Relaxed structures from a DFT study of the CsCl-type NiAl(110) / 27.6 O atoms per nm² / CsCl-type NiAl(110) junction

They can include metastable forms and reference structures, such as a clean host or a free molecule. Learned potentials proposed many of the starting structures, and made any amorphous part.

The stack (Al57Ni57O16), relaxed in r2SCAN under constraints:
130
Lattice="7.0148 0 0 2.3382 8.267 0 0 0 39" pbc="T T F"
Ni 3.507 0 6.5
Al 5.846 0.827 6.5
Ni 1.169 1.653 6.5
Al 3.507 2.48 6.5
Ni 5.846 3.307 6.5
Al 1.169 4.133 6.5
Ni 3.507 4.96 6.5
Al 5.846 5.787 6.5
Ni 8.184 6.614 6.5
Al 3.507 7.44 6.5
Ni 0 0 8.525
Al 2.338 0.827 8.525
Ni 4.676 1.653 8.525
Al 7.015 2.48 8.525
Ni 2.338 3.307 8.525
Al 4.676 4.133 8.525
Ni 7.015 4.96 8.525
Al 2.338 5.787 8.525
Ni 4.676 6.614 8.525
Al 7.015 7.44 8.525
Al 5.839 0.832 10.539
Al 3.502 2.482 10.543
Al 1.176 4.131 10.53
Ni 3.508 4.979 10.546
Al 5.864 5.78 10.523
Al 3.504 7.449 10.533
Ni 3.503 0.007 10.558
Ni 1.155 1.662 10.57
Ni 5.855 3.289 10.555
Ni 8.2 6.606 10.555
Ni 7.001 0.011 12.497
Ni 2.33 3.311 12.514
Al 4.661 4.143 12.541
Ni 7.04 4.954 12.502
Ni 4.729 6.601 12.475
Al 2.297 0.816 12.6
Ni 4.645 1.685 12.555
Al 2.366 5.78 12.637
Al 7.06 7.463 12.562
Al 7.008 2.484 12.657
Ni 3.529 7.458 14.441
Ni 5.864 0.809 14.548
Ni 5.763 3.343 14.506
Al 5.857 5.775 14.496
Ni 8.193 6.621 14.501
Ni 5.89 8.237 14.456
Ni 1.14 1.625 14.583
Al 3.44 2.491 14.634
Ni 8.17 4.089 14.612
Ni 3.553 4.941 14.604
Al 6.909 7.455 16.535
Al 6.984 2.941 16.616
Al 2.744 8.167 16.609
Al 1.889 5.104 16.677
Al 4.815 4.91 16.971
O 8.519 6.858 17.071
O 6.761 1.346 17.406
O 5.904 6.25 17.382
O 5.352 3.321 17.494
O 7.953 3.966 17.747
O 4.213 0.406 17.812
O 3.29 5.131 17.758
O 3.79 7.725 17.91
Al 5.262 1.728 18.287
Al 5.345 7.648 18.692
Al 3.096 6.442 19.038
Al 7.92 4.058 19.518
O 4.708 6.326 19.78
O 2.813 0.63 20.036
O 5.183 1.834 20.048
O 1.94 5.392 19.994
O 0.787 2.456 20.306
O 2.551 7.816 20.256
O 6.41 4.448 20.388
O 6.986 7.202 20.844
Al 1.277 0.839 20.866
Al 4.217 0.706 21.102
Al 5.703 5.894 21.134
Al 6.172 2.85 21.172
Al 8.662 6.658 21.258
Ni 4.969 1.718 23.147
Al 2.688 3.235 23.082
Ni 2.591 0.82 23.155
Ni 7.408 2.292 23.22
Ni 4.933 4.226 23.153
Ni 7.324 4.851 23.194
Ni 4.82 6.644 23.243
Ni 7.196 7.408 23.203
Ni 2.656 8.133 23.164
Ni 2.626 5.675 23.255
Al 6.146 3.271 25.019
Al 8.437 6.577 25.063
Al 6.118 8.245 25.097
Ni 6.131 0.789 25.157
Al 1.468 1.578 25.173
Ni 3.798 2.457 25.221
Ni 1.5 4.053 25.181
Al 3.826 4.939 25.162
Ni 6.127 5.754 25.151
Ni 3.748 7.416 25.268
Ni 7.301 2.471 27.145
Ni 4.989 4.079 27.141
Al 7.302 4.928 27.146
Ni 2.61 5.765 27.144
Ni 7.298 7.398 27.142
Ni 2.634 0.777 27.17
Al 4.978 1.61 27.16
Al 2.634 3.274 27.181
Al 4.972 6.568 27.171
Al 2.604 8.247 27.187
Ni 6.137 0.794 29.18
Al 1.461 1.62 29.18
Ni 3.799 2.447 29.18
Al 6.137 3.274 29.18
Ni 1.461 4.101 29.18
Al 3.799 4.927 29.18
Ni 6.137 5.754 29.18
Al 8.476 6.581 29.18
Ni 3.799 7.407 29.18
Al 6.137 8.234 29.18
Ni 2.63 0.794 31.205
Al 4.968 1.62 31.205
Ni 7.307 2.447 31.205
Al 2.63 3.274 31.205
Ni 4.968 4.101 31.205
Al 7.307 4.927 31.205
Ni 2.63 5.754 31.205
Al 4.968 6.581 31.205
Ni 7.307 7.407 31.205
Al 2.63 8.234 31.205

The stack (Al57Ni57O16), relaxed in r2SCAN under constraints:
130
Lattice="7.0148 0 0 2.3382 8.267 0 0 0 39" pbc="T T F"
Ni 3.507 0 6.5
Al 5.846 0.827 6.5
Ni 1.169 1.653 6.5
Al 3.507 2.48 6.5
Ni 5.846 3.307 6.5
Al 1.169 4.133 6.5
Ni 3.507 4.96 6.5
Al 5.846 5.787 6.5
Ni 8.184 6.614 6.5
Al 3.507 7.44 6.5
Ni 0 0 8.525
Al 2.338 0.827 8.525
Ni 4.676 1.653 8.525
Al 7.015 2.48 8.525
Ni 2.338 3.307 8.525
Al 4.676 4.133 8.525
Ni 7.015 4.96 8.525
Al 2.338 5.787 8.525
Ni 4.676 6.614 8.525
Al 7.015 7.44 8.525
Al 5.841 0.831 10.534
Al 1.173 4.128 10.53
Ni 3.51 4.964 10.55
Al 5.852 5.787 10.525
Ni 8.189 6.613 10.537
Al 3.513 7.441 10.541
Ni 3.496 0.012 10.582
Ni 1.179 1.642 10.577
Al 3.501 2.478 10.551
Ni 5.841 3.303 10.55
Ni 7.016 0.014 12.489
Ni 4.683 1.654 12.544
Ni 2.302 3.325 12.529
Ni 7.011 4.969 12.493
Ni 4.722 6.569 12.508
Al 7.015 2.484 12.588
Al 4.643 4.104 12.576
Al 2.327 5.809 12.579
Al 7.049 7.456 12.573
Al 2.345 0.823 12.686
Ni 3.533 7.482 14.439
Ni 1.121 1.725 14.524
Ni 3.482 2.472 14.479
Ni 5.836 3.269 14.451
Ni 3.447 5.001 14.455
Ni 8.171 6.63 14.525
Ni 5.957 8.17 14.531
Ni 5.881 0.798 14.557
Ni 8.164 4.163 14.602
Al 5.85 5.726 14.597
Al 0.625 0.204 16.548
Al 7.046 3.276 16.62
Al 2.27 5.279 16.636
Al 7.171 7.536 16.675
O 8.845 7.073 17.246
O 6.929 1.628 17.349
O 5.556 3.608 17.667
O 8.185 4.22 17.66
O 6.232 6.476 17.731
O 4.413 0.65 17.784
O 3.553 5.347 17.835
O 4.063 8.042 17.804
Al 5.451 1.945 18.288
Al 5.212 5.201 18.388
Al 5.537 7.969 18.745
Al 3.037 6.865 18.817
Al 8.028 4.399 19.406
O 4.647 6.548 19.705
O 1.943 5.778 19.92
O 2.832 0.971 20.016
O 5.235 2.114 20.043
O 6.299 4.769 19.97
O 2.564 8.234 20.046
O 0.831 2.875 20.315
O 6.936 7.516 20.546
Al 1.287 1.202 20.811
Al 4.243 0.996 21.102
Al 6.178 3.235 21.083
Al 5.706 6.208 21.083
Al 8.656 7.125 21.084
Ni 5.311 4.536 23.006
Ni 0.52 0.316 23.065
Ni 2.761 1.194 23.119
Ni 5.187 2.005 23.116
Al 3.034 3.589 23.062
Ni 2.808 6.125 23.141
Ni 7.606 2.792 23.157
Al 7.565 5.289 23.189
Ni 5.112 7.001 23.232
Ni 7.57 7.737 23.205
Al 4.014 0.365 25.034
Al 4.088 5.341 25.046
Ni 6.369 1.162 25.148
Al 1.688 1.985 25.116
Al 6.364 3.621 25.058
Ni 1.756 4.443 25.121
Al 8.743 6.97 25.114
Ni 4.042 2.843 25.195
Ni 6.405 6.133 25.179
Ni 4 7.83 25.207
Ni 2.882 1.174 27.134
Al 5.223 1.998 27.14
Ni 7.555 2.842 27.129
Al 2.887 3.66 27.147
Ni 5.227 4.488 27.111
Al 7.564 5.304 27.129
Ni 2.885 6.132 27.122
Al 5.207 6.967 27.142
Ni 7.531 7.787 27.121
Al 0.52 0.359 27.16
Al 4.047 0.351 29.153
Ni 6.385 1.178 29.153
Al 1.709 2.004 29.153
Ni 4.047 2.831 29.153
Al 6.385 3.658 29.153
Ni 1.709 4.484 29.153
Al 4.047 5.311 29.153
Ni 6.385 6.138 29.153
Al 8.724 6.964 29.153
Ni 4.047 7.791 29.153
Al 0.54 0.351 31.178
Ni 2.878 1.178 31.178
Al 5.216 2.004 31.178
Ni 7.555 2.831 31.178
Al 2.878 3.658 31.178
Ni 5.216 4.484 31.178
Al 7.555 5.311 31.178
Ni 2.878 6.138 31.178
Al 5.216 6.964 31.178
Ni 7.555 7.791 31.178

The stack (Al58Ni58O16), relaxed in r2SCAN under constraints:
132
Lattice="7.0148 0 0 2.3382 8.267 0 0 0 39" pbc="T T F"
Ni 3.507 0 6.5
Al 5.846 0.827 6.5
Ni 1.169 1.653 6.5
Al 3.507 2.48 6.5
Ni 5.846 3.307 6.5
Al 1.169 4.133 6.5
Ni 3.507 4.96 6.5
Al 5.846 5.787 6.5
Ni 8.184 6.614 6.5
Al 3.507 7.44 6.5
Ni 0 0 8.525
Al 2.338 0.827 8.525
Ni 4.676 1.653 8.525
Al 7.015 2.48 8.525
Ni 2.338 3.307 8.525
Al 4.676 4.133 8.525
Ni 7.015 4.96 8.525
Al 2.338 5.787 8.525
Ni 4.676 6.614 8.525
Al 7.015 7.44 8.525
Al 5.839 0.829 10.537
Al 3.507 2.474 10.548
Ni 5.857 3.298 10.541
Al 1.175 4.128 10.523
Ni 3.499 4.966 10.543
Al 5.849 5.787 10.523
Ni 8.186 6.609 10.545
Al 3.501 7.444 10.547
Ni 3.49 0.009 10.57
Ni 1.171 1.647 10.572
Ni 6.982 0.015 12.516
Ni 2.334 3.299 12.516
Al 4.675 4.128 12.528
Ni 7.023 4.96 12.487
Ni 4.717 6.584 12.507
Ni 4.664 1.665 12.557
Al 7.024 2.477 12.596
Al 2.329 5.802 12.59
Al 7.03 7.465 12.564
Al 2.297 0.801 12.656
Ni 5.849 3.303 14.447
Ni 3.517 5.005 14.446
Ni 8.173 6.67 14.52
Ni 3.54 7.462 14.477
Ni 5.921 8.227 14.516
Ni 5.87 0.839 14.646
Ni 1.136 1.755 14.601
Al 3.496 2.521 14.622
Ni 8.201 4.196 14.565
Al 5.872 5.756 14.576
Al 0.606 0.29 16.487
Al 7.07 3.348 16.548
Al 2.298 5.442 16.526
Al 7.189 7.676 16.611
O 8.87 7.236 17.329
O 5.553 3.72 17.595
O 8.195 4.371 17.557
O 7.022 1.745 17.67
O 6.228 6.601 17.702
O 4.375 0.787 17.778
O 3.564 5.48 17.794
O 1.719 0.064 17.953
Al 5.339 2.122 18.274
Al 5.223 5.3 18.355
Al 3.017 6.883 18.829
Al 5.682 7.975 18.822
Al 1.113 1.395 19.107
Al 7.982 4.584 19.287
O 4.634 6.624 19.699
O 7.833 2.943 19.942
O 6.309 4.885 19.928
O 1.895 5.918 19.894
O 5.149 2.267 20.029
O 0.262 0.082 20.095
O 2.635 1.027 20.06
O 6.862 7.729 20.316
Al 6.334 3.28 21.05
Al 5.736 6.294 21.124
Al 8.438 7.216 21.102
Al 4.134 1.178 21.175
Al 1.504 0.344 21.546
Ni 3.776 3.665 21.466
Ni 5.047 5.063 23.046
Ni 2.672 1.981 23.075
Ni 5.088 2.626 23.108
Al 2.516 4.618 23.088
Ni 7.362 6.085 23.061
Ni 5.177 7.591 23.112
Ni 5.107 0.202 23.18
Ni 7.225 1.314 23.178
Ni 7.294 3.679 23.225
Ni 2.666 7.083 23.157
Al 3.892 1.187 25.002
Al 3.966 6.168 24.995
Ni 1.572 0.366 25.073
Al 1.529 2.819 25.062
Ni 3.872 3.676 25.106
Al 6.214 4.538 25.102
Al 8.607 7.845 25.131
Ni 6.179 2.078 25.245
Ni 1.561 5.348 25.174
Ni 6.32 6.983 25.19
Ni 5.069 0.402 27.125
Al 0.41 1.199 27.123
Ni 2.736 2.031 27.086
Al 5.048 2.882 27.148
Ni 7.409 3.687 27.115
Al 2.739 4.509 27.111
Ni 5.065 5.361 27.113
Ni 2.762 6.98 27.101
Al 5.075 7.83 27.097
Al 7.42 6.173 27.158
Ni 1.566 0.386 29.136
Al 3.904 1.213 29.136
Ni 6.243 2.039 29.136
Al 1.566 2.866 29.136
Ni 3.904 3.693 29.136
Al 6.243 4.519 29.136
Ni 1.566 5.346 29.136
Al 3.904 6.173 29.136
Ni 6.243 6.999 29.136
Al 8.581 7.826 29.136
Ni 5.074 0.386 31.161
Al 0.397 1.213 31.161
Ni 2.735 2.039 31.161
Al 5.074 2.866 31.161
Ni 7.412 3.693 31.161
Al 2.735 4.519 31.161
Ni 5.074 5.346 31.161
Al 7.412 6.173 31.161
Ni 2.735 6.999 31.161
Al 5.074 7.826 31.161

The stack (Al57Ni57O16), relaxed in r2SCAN under constraints:
130
Lattice="7.0148 0 0 2.3382 8.267 0 0 0 39" pbc="T T F"
Ni 3.507 0 6.5
Al 5.846 0.827 6.5
Ni 1.169 1.653 6.5
Al 3.507 2.48 6.5
Ni 5.846 3.307 6.5
Al 1.169 4.133 6.5
Ni 3.507 4.96 6.5
Al 5.846 5.787 6.5
Ni 8.184 6.614 6.5
Al 3.507 7.44 6.5
Ni 0 0 8.525
Al 2.338 0.827 8.525
Ni 4.676 1.653 8.525
Al 7.015 2.48 8.525
Ni 2.338 3.307 8.525
Al 4.676 4.133 8.525
Ni 7.015 4.96 8.525
Al 2.338 5.787 8.525
Ni 4.676 6.614 8.525
Al 7.015 7.44 8.525
Al 5.825 0.848 10.536
Ni 1.163 1.662 10.543
Al 3.501 2.483 10.547
Ni 5.842 3.319 10.533
Ni 3.516 4.968 10.542
Al 5.865 5.792 10.535
Ni 8.197 6.624 10.545
Al 3.522 7.44 10.545
Ni 3.508 0.003 10.576
Al 1.175 4.142 10.551
Ni 6.99 0.044 12.464
Al 6.997 2.51 12.541
Al 2.361 5.796 12.546
Al 2.297 0.813 12.581
Ni 4.626 1.709 12.579
Ni 2.348 3.284 12.551
Al 4.667 4.142 12.56
Ni 7.01 4.995 12.552
Ni 4.778 6.562 12.552
Al 7.064 7.474 12.6
Ni 3.506 0.023 14.437
Ni 1.076 1.701 14.438
Ni 5.84 3.289 14.424
Ni 8.28 6.59 14.443
Ni 3.529 7.485 14.37
Ni 3.49 4.999 14.477
Ni 5.816 0.776 14.554
Ni 1.173 4.149 14.555
Al 5.854 5.771 14.853
Al 3.455 2.483 14.96
Al 0.526 0.22 16.398
Al 7.126 3.295 16.542
Al 7.159 7.68 16.558
O 6.133 6.202 16.674
O 2.965 2.622 16.81
Al 2.666 4.45 16.751
O 8.757 7.32 17.244
O 7.145 1.699 17.405
O 5.597 3.586 17.527
O 4.147 8.054 17.642
O 8.148 4.328 17.674
O 4.459 0.705 17.774
Al 5.336 5.266 17.929
O 3.613 5.45 17.946
Al 2.768 1.232 17.953
Al 5.61 1.962 18.274
Al 2.869 7.027 18.585
Al 7.847 4.703 19.357
O 6.146 5.421 19.526
O 2.631 1.524 19.695
O 1.889 6.016 19.806
O 0.302 0.115 19.878
O 5.148 2.28 19.948
O 7.537 3.182 20.21
O 6.915 7.821 20.58
Al 1.151 1.503 20.709
Al 3.98 1.242 20.876
Al 8.661 7.361 20.992
Al 5.968 6.352 21.137
Al 5.949 3.367 21.151
Ni 4.846 4.812 22.771
Ni 0.208 0.417 22.897
Ni 2.47 1.375 22.872
Al 2.63 3.778 22.857
Ni 7.268 5.291 22.86
Ni 4.651 7.242 22.887
Ni 4.843 2.213 22.986
Ni 7.355 2.806 23.028
Ni 2.477 6.228 22.996
Ni 7.15 7.883 22.956
Al 6.039 3.841 24.737
Al 3.708 0.542 24.817
Ni 6.029 6.324 24.837
Al 8.365 7.13 24.84
Ni 6.071 1.341 24.927
Ni 1.408 4.603 24.923
Al 3.738 5.504 24.867
Al 1.403 2.132 24.964
Ni 3.705 3.025 25
Ni 3.692 7.976 25.009
Al 0.195 0.534 26.936
Ni 2.568 1.328 26.931
Al 4.9 2.171 26.909
Ni 7.207 3.039 26.895
Al 2.543 3.838 26.935
Ni 4.894 4.643 26.874
Al 7.209 5.493 26.87
Ni 2.537 6.317 26.888
Al 4.898 7.123 26.903
Ni 7.217 7.962 26.887
Al 3.716 0.531 28.922
Ni 6.055 1.358 28.922
Al 1.378 2.185 28.922
Ni 3.716 3.011 28.922
Al 6.055 3.838 28.922
Ni 1.378 4.665 28.922
Al 3.716 5.491 28.922
Ni 6.055 6.318 28.922
Al 8.393 7.145 28.922
Ni 3.716 7.972 28.922
Al 0.209 0.531 30.947
Ni 2.547 1.358 30.947
Al 4.886 2.185 30.947
Ni 7.224 3.011 30.947
Al 2.547 3.838 30.947
Ni 4.886 4.665 30.947
Al 7.224 5.491 30.947
Ni 2.547 6.318 30.947
Al 4.886 7.145 30.947
Ni 7.224 7.972 30.947

The stack (Al57Ni57O16), relaxed in r2SCAN under constraints:
130
Lattice="7.0148 0 0 2.3382 8.267 0 0 0 39" pbc="T T F"
Ni 3.507 0 6.5
Al 5.846 0.827 6.5
Ni 1.169 1.653 6.5
Al 3.507 2.48 6.5
Ni 5.846 3.307 6.5
Al 1.169 4.133 6.5
Ni 3.507 4.96 6.5
Al 5.846 5.787 6.5
Ni 8.184 6.614 6.5
Al 3.507 7.44 6.5
Ni 0 0 8.525
Al 2.338 0.827 8.525
Ni 4.676 1.653 8.525
Al 7.015 2.48 8.525
Ni 2.338 3.307 8.525
Al 4.676 4.133 8.525
Ni 7.015 4.96 8.525
Al 2.338 5.787 8.525
Ni 4.676 6.614 8.525
Al 7.015 7.44 8.525
Al 5.835 0.829 10.531
Al 1.176 4.114 10.529
Al 5.847 5.779 10.525
Ni 8.187 6.604 10.517
Al 3.507 7.435 10.541
Ni 3.489 0.008 10.553
Ni 1.166 1.638 10.576
Al 3.5 2.476 10.554
Ni 5.843 3.3 10.566
Ni 3.519 4.952 10.551
Ni 4.691 1.631 12.543
Ni 7.002 4.935 12.477
Al 2.304 5.764 12.547
Ni 4.696 6.587 12.527
Al 7.043 7.428 12.526
Ni 9.343 8.251 12.497
Al 2.349 0.861 12.635
Al 7.016 2.457 12.627
Ni 2.297 3.312 12.558
Al 4.635 4.091 12.602
Ni 3.482 2.436 14.493
Ni 5.812 3.236 14.495
Ni 3.405 4.997 14.489
Ni 8.186 6.619 14.5
Al 3.537 7.449 14.472
Ni 5.941 8.144 14.457
Ni 5.841 0.809 14.634
Ni 1.114 1.663 14.629
Ni 8.121 4.141 14.624
Al 5.903 5.679 14.558
Al 2.105 5.535 16.602
Al 7.002 7.801 16.63
Al 0.334 0.566 16.652
Al 6.878 3.527 16.656
O 8.674 7.368 17.292
O 5.337 3.897 17.624
O 4.244 0.932 17.741
O 7.988 4.541 17.652
O 6.019 6.774 17.723
O 6.85 1.969 17.771
O 3.362 5.644 17.84
O 1.495 0.206 17.968
Al 5.127 2.292 18.327
Al 5.017 5.487 18.401
Al 5.46 8.201 18.81
Al 2.809 7.077 18.875
Al 0.918 1.535 19.333
Al 7.793 4.728 19.395
O 4.426 6.816 19.727
O 2.58 1.365 19.855
O 8.713 6.074 19.948
O 6.929 0.235 19.977
O 6.083 5.068 19.967
O 4.952 2.467 20.068
O 7.603 3.124 20.104
O 6.615 7.901 20.401
Al 3.847 1.406 21.097
Al 6.051 3.498 21.068
Al 5.524 6.508 21.119
Al 8.291 7.457 21.053
Ni 5.055 5.009 23.037
Ni 7.275 5.964 23.032
Al 0.311 1.028 23.078
Ni 4.997 2.589 23.079
Ni 2.527 6.849 23.146
Ni 5.005 0.128 23.163
Ni 2.695 1.762 23.218
Ni 7.334 3.501 23.181
Ni 2.691 4.282 23.164
Ni 4.946 7.56 23.188
Al 3.858 5.963 24.941
Al 6.181 4.322 25.043
Al 3.855 0.994 25.086
Al 1.528 2.699 25.074
Ni 3.876 3.477 25.132
Ni 1.503 5.151 25.083
Al 8.497 7.609 25.104
Ni 1.47 0.219 25.151
Ni 6.187 1.832 25.161
Ni 6.188 6.795 25.151
Ni 5.012 0.186 27.12
Al 0.335 1.011 27.125
Ni 2.674 1.84 27.101
Al 5.012 2.672 27.122
Ni 7.354 3.496 27.092
Al 2.68 4.323 27.095
Ni 5.008 5.155 27.062
Al 7.362 5.965 27.107
Ni 2.701 6.782 27.069
Al 5.016 7.621 27.109
Ni 1.51 0.182 29.121
Al 3.848 1.009 29.121
Ni 6.187 1.835 29.121
Al 1.51 2.662 29.121
Ni 3.848 3.489 29.121
Al 6.187 4.315 29.121
Ni 1.51 5.142 29.121
Al 3.848 5.969 29.121
Ni 6.187 6.795 29.121
Al 8.525 7.622 29.121
Ni 5.018 0.182 31.146
Al 0.341 1.009 31.146
Ni 2.679 1.835 31.146
Al 5.018 2.662 31.146
Ni 7.356 3.489 31.146
Al 2.679 4.315 31.146
Ni 5.018 5.142 31.146
Al 7.356 5.969 31.146
Ni 2.679 6.795 31.146
Al 5.018 7.622 31.146

The stack (Al59Ni59O16), relaxed in r2SCAN under constraints:
134
Lattice="7.0148 0 0 2.3382 8.267 0 0 0 39" pbc="T T F"
Ni 3.507 0 6.5
Al 5.846 0.827 6.5
Ni 1.169 1.653 6.5
Al 3.507 2.48 6.5
Ni 5.846 3.307 6.5
Al 1.169 4.133 6.5
Ni 3.507 4.96 6.5
Al 5.846 5.787 6.5
Ni 8.184 6.614 6.5
Al 3.507 7.44 6.5
Ni 0 0 8.525
Al 2.338 0.827 8.525
Ni 4.676 1.653 8.525
Al 7.015 2.48 8.525
Ni 2.338 3.307 8.525
Al 4.676 4.133 8.525
Ni 7.015 4.96 8.525
Al 2.338 5.787 8.525
Ni 4.676 6.614 8.525
Al 7.015 7.44 8.525
Al 5.845 0.819 10.526
Ni 1.15 1.669 10.531
Al 3.49 2.488 10.535
Ni 5.843 3.299 10.541
Al 5.858 5.774 10.548
Al 3.509 7.432 10.527
Ni 5.863 8.251 10.527
Al 8.174 4.138 10.558
Ni 3.48 4.973 10.58
Ni 8.204 6.601 10.585
Al 2.313 0.784 12.497
Ni 4.636 1.647 12.484
Al 4.659 4.117 12.547
Ni 4.707 6.581 12.499
Ni 2.348 8.266 12.481
Al 6.977 2.484 12.607
Ni 2.309 3.295 12.56
Ni 7 4.951 12.591
Al 7.068 7.447 12.609
Al 2.305 5.78 12.745
Ni 1.171 1.572 14.446
Ni 5.776 8.255 14.446
Ni 5.851 0.874 14.479
Al 3.485 2.391 14.542
Ni 3.436 7.296 14.454
Ni 5.797 3.333 14.593
Ni 3.543 4.798 14.632
Al 5.782 5.795 14.596
Ni 8.169 4.097 14.661
Ni 8.03 6.641 14.804
Al 1.895 0.269 16.287
Al 4.893 0.001 16.424
Al 7.103 2.32 16.447
Al 2.531 5.897 16.54
Al 4.703 3.909 16.587
O 3.231 7.374 17.448
O 5.701 8.203 17.508
O 5.909 1.007 17.611
O 1.371 1.54 17.61
O 6.378 3.538 17.737
O 4.269 5.237 17.736
O 3.881 2.774 17.853
O 1.836 4.968 17.986
Al 4.787 6.841 18.409
Al 7.224 4.876 18.553
Al 0.238 0.301 18.697
Al 2.879 1.383 18.706
Al 5.432 2.378 18.861
Al 3.239 4.251 18.978
O 6.151 6.107 19.23
O 4.245 8.189 19.598
O 8.616 7.483 19.817
O 4.352 1.251 19.879
O 6.83 1.749 19.918
O 2.389 2.755 19.854
O 4.81 3.78 20.041
O 7.517 4.485 20.293
Al 5.917 5.252 20.925
Al 5.673 0.505 20.969
Al 0.955 2.811 20.985
Al 8.625 6.073 20.997
Al 3.795 2.539 21.224
Ni 3.658 5.095 21.353
Al 4.062 7.61 21.366
Ni 7.298 7.307 22.778
Ni 0.098 0.154 22.943
Ni 2.498 0.99 22.929
Ni 4.923 1.466 23.026
Ni 2.486 3.468 22.987
Ni 5.046 3.918 23.022
Ni 5.103 6.357 22.99
Ni 7.193 2.528 23.117
Ni 7.27 4.929 23.06
Ni 2.568 6.007 23.142
Al 3.892 7.638 24.77
Al 3.88 2.67 24.874
Ni 3.868 0.185 24.959
Al 6.224 1.088 25.013
Al 1.578 4.417 24.979
Ni 3.962 5.119 24.993
Al 6.28 6.007 24.986
Ni 1.551 1.9 25.056
Ni 6.259 3.55 25.119
Ni 8.535 6.933 25.063
Ni 0.429 0.245 26.969
Al 2.754 1.074 26.976
Ni 5.072 1.935 27.007
Al 7.438 2.736 27.033
Ni 2.77 3.561 26.972
Al 5.083 4.405 27.02
Ni 7.436 5.23 27.016
Al 2.755 6.047 26.967
Ni 5.057 6.888 26.957
Al 7.401 7.718 27.009
Ni 3.928 0.278 29.012
Al 6.266 1.104 29.012
Ni 1.589 1.931 29.012
Al 3.928 2.758 29.012
Ni 6.266 3.585 29.012
Al 1.589 4.411 29.012
Ni 3.928 5.238 29.012
Al 6.266 6.065 29.012
Ni 8.604 6.891 29.012
Al 3.928 7.718 29.012
Ni 0.42 0.278 31.037
Al 2.758 1.104 31.037
Ni 5.097 1.931 31.037
Al 7.435 2.758 31.037
Ni 2.758 3.585 31.037
Al 5.097 4.411 31.037
Ni 7.435 5.238 31.037
Al 2.758 6.065 31.037
Ni 5.097 6.891 31.037
Al 7.435 7.718 31.037

The stack (Al57Ni57O16, net moment 1.2 μB), relaxed in r2SCAN under constraints:
130
Lattice="7.0148 0 0 2.3382 8.267 0 0 0 39" pbc="T T F"
Ni 3.507 0 6.5
Al 5.846 0.827 6.5
Ni 1.169 1.653 6.5
Al 3.507 2.48 6.5
Ni 5.846 3.307 6.5
Al 1.169 4.133 6.5
Ni 3.507 4.96 6.5
Al 5.846 5.787 6.5
Ni 8.184 6.614 6.5
Al 3.507 7.44 6.5
Ni 0 0 8.525
Al 2.338 0.827 8.525
Ni 4.676 1.653 8.525
Al 7.015 2.48 8.525
Ni 2.338 3.307 8.525
Al 4.676 4.133 8.525
Ni 7.015 4.96 8.525
Al 2.338 5.787 8.525
Ni 4.676 6.614 8.525
Al 7.015 7.44 8.525
Al 5.839 0.832 10.533
Ni 5.862 3.299 10.546
Al 1.179 4.128 10.522
Ni 3.508 4.961 10.543
Al 5.854 5.786 10.526
Ni 8.19 6.612 10.54
Al 3.509 7.441 10.54
Ni 3.493 0.008 10.571
Ni 1.174 1.647 10.572
Al 3.512 2.473 10.55
Ni 6.99 0.012 12.491
Ni 2.342 3.3 12.514
Al 4.69 4.125 12.539
Ni 7.032 4.96 12.491
Ni 4.723 6.583 12.512
Ni 4.671 1.665 12.567
Al 7.032 2.476 12.6
Al 2.339 5.798 12.574
Al 7.036 7.463 12.559
Al 2.307 0.802 12.656
Ni 3.525 5.026 14.44
Ni 5.877 3.298 14.464
Ni 8.185 6.657 14.488
Ni 3.538 7.496 14.458
Ni 5.945 8.234 14.514
Ni 5.917 0.823 14.613
Ni 1.158 1.759 14.601
Al 3.505 2.542 14.627
Ni 1.203 4.196 14.576
Al 5.883 5.759 14.587
Al 0.707 0.314 16.538
Al 7.157 3.33 16.6
Al 2.376 5.416 16.559
Al 7.278 7.62 16.607
O 8.963 7.187 17.245
O 5.63 3.688 17.602
O 1.257 4.365 17.582
O 4.534 0.735 17.723
O 7.16 1.752 17.681
O 6.311 6.57 17.693
O 3.644 5.456 17.8
O 1.806 0.004 17.923
Al 5.46 2.073 18.295
Al 5.296 5.283 18.365
Al 3.099 6.889 18.834
Al 5.751 7.993 18.786
Al 1.218 1.339 19.263
Al 8.073 4.55 19.324
O 4.716 6.618 19.694
O 2.869 1.159 19.824
O 0.2 0.051 19.908
O 6.37 4.866 19.934
O 1.98 5.889 19.906
O 5.258 2.256 20.032
O 0.886 2.934 20.017
O 6.912 7.696 20.377
Al 4.143 1.2 21.047
Al 6.369 3.279 21.024
Al 8.611 7.29 21.021
Al 5.815 6.298 21.087
Ni 0.411 0.642 23.039
Ni 5.139 2.307 23.028
Al 2.844 3.945 22.963
Ni 5.191 4.763 22.985
Ni 7.488 5.614 22.977
Ni 2.774 1.462 23.127
Ni 2.774 6.444 23.073
Ni 5.061 7.29 23.13
Ni 7.415 8.075 23.076
Ni 7.489 3.134 23.16
Al 4.037 0.762 24.986
Al 1.697 2.395 25.045
Al 6.369 4.075 24.978
Ni 1.719 4.865 25.038
Al 4.074 5.735 24.95
Al 8.711 7.371 24.951
Ni 6.377 1.589 25.073
Ni 4.042 3.257 25.076
Ni 6.412 6.533 25.055
Ni 3.992 8.24 25.084
Ni 2.888 1.589 27.034
Al 5.221 2.42 27.044
Ni 7.551 3.261 27.034
Al 2.882 4.08 27.036
Ni 5.221 4.906 27.012
Al 7.561 5.728 27.034
Ni 2.88 6.557 26.996
Al 5.218 7.379 27.023
Ni 7.557 8.202 27.013
Al 0.531 0.771 27.058
Al 4.055 0.771 29.049
Ni 6.393 1.598 29.049
Al 1.717 2.425 29.049
Ni 4.055 3.251 29.049
Al 6.393 4.078 29.049
Ni 1.717 4.905 29.049
Al 4.055 5.731 29.049
Ni 6.393 6.558 29.049
Al 8.731 7.385 29.049
Ni 4.055 8.212 29.049
Al 0.548 0.771 31.074
Ni 2.886 1.598 31.074
Al 5.224 2.425 31.074
Ni 7.562 3.251 31.074
Al 2.886 4.078 31.074
Ni 5.224 4.905 31.074
Al 7.562 5.731 31.074
Ni 2.886 6.558 31.074
Al 5.224 7.385 31.074
Ni 7.562 8.212 31.074
